Relaxed surfaces of BaZnC2O6 (R-3)

Miller indices refer to the conventional cell with roughly a = 5.1 Å, c = 17.6 Å. A slab's termination, or an adsorbate's site, needn't be the most stable one. Unless it was free, the lattice is the bulk crystal's, which may come from another functional.

A (10-14) slab (4 Ba, 8 C, 24 O and 4 Zn atoms), relaxed in r2SCAN+rVV10:
40
Lattice="5.0089 0 0 0 8.0509 0 0 0 26.818" pbc="T T F"
O 4.861 6.096 7.994
O 0.756 2.025 8.346
C 4.892 7.117 8.747
O 3.677 2.655 8.889
Ba 2.384 5.153 8.857
Zn 2.373 1.119 9.121
C 4.963 2.727 9.052
O 3.782 7.673 9.148
O 1.012 7.518 9.251
O 0.431 3.581 9.898
O 2.228 1.214 11.135
O 3.523 5.367 11.297
O 1.339 5.651 11.594
Ba 4.899 7.975 11.804
C 2.564 2.211 11.894
Zn 0.038 4.045 11.86
C 2.544 5.865 11.989
O 3.811 2.42 12.12
O 1.671 2.901 12.49
O 2.796 6.662 12.953
O 4.717 4.506 13.866
O 0.834 0.215 14.328
O 3.702 0.697 14.698
C 4.969 5.302 14.829
C 4.95 0.905 14.924
Ba 2.614 3.192 15.014
Zn 2.466 7.122 14.958
O 1.165 5.516 15.224
O 3.99 5.801 15.521
O 0.277 1.902 15.683
O 2.074 7.587 16.92
O 1.492 3.649 17.567
Zn 0.131 1.998 17.697
O 3.731 3.495 17.67
C 2.55 0.39 17.766
O 3.836 0.461 17.929
Ba 0.12 6.014 17.961
C 2.621 4.05 18.071
O 1.749 1.092 18.472
O 2.652 5.071 18.824

A (01-12) slab (3 Ba, 6 C, 18 O and 3 Zn atoms), relaxed in r2SCAN+rVV10:
30
Lattice="5.0089 0 0 0 6.303 0 0 0 29.4687" pbc="T T F"
O 4.777 4.324 9.331
C 4.791 3.099 9.578
O 0.879 2.418 9.73
O 3.697 2.403 9.727
Ba 4.828 0.125 10.722
Zn 2.322 2.986 10.95
O 2.192 1.096 11.794
O 1.08 4.142 12.08
O 3.861 3.887 12.231
C 0.029 3.664 12.687
C 2.534 0.679 12.969
O 3.778 0.455 13.213
O 1.649 0.391 13.84
O 0.193 3.064 13.812
Zn 0 1.161 14.734
Ba 2.504 4.313 14.734
O 3.36 1.932 15.629
O 4.816 5.562 15.657
O 1.231 1.868 16.256
C 2.475 1.644 16.5
C 4.98 4.962 16.781
O 1.148 4.739 17.238
O 3.929 4.483 17.389
O 2.817 1.227 17.675
Zn 2.687 5.64 18.519
Ba 0.181 2.198 18.746
O 1.312 6.223 19.742
O 4.13 6.208 19.739
C 0.217 5.527 19.89
O 0.232 4.301 20.138
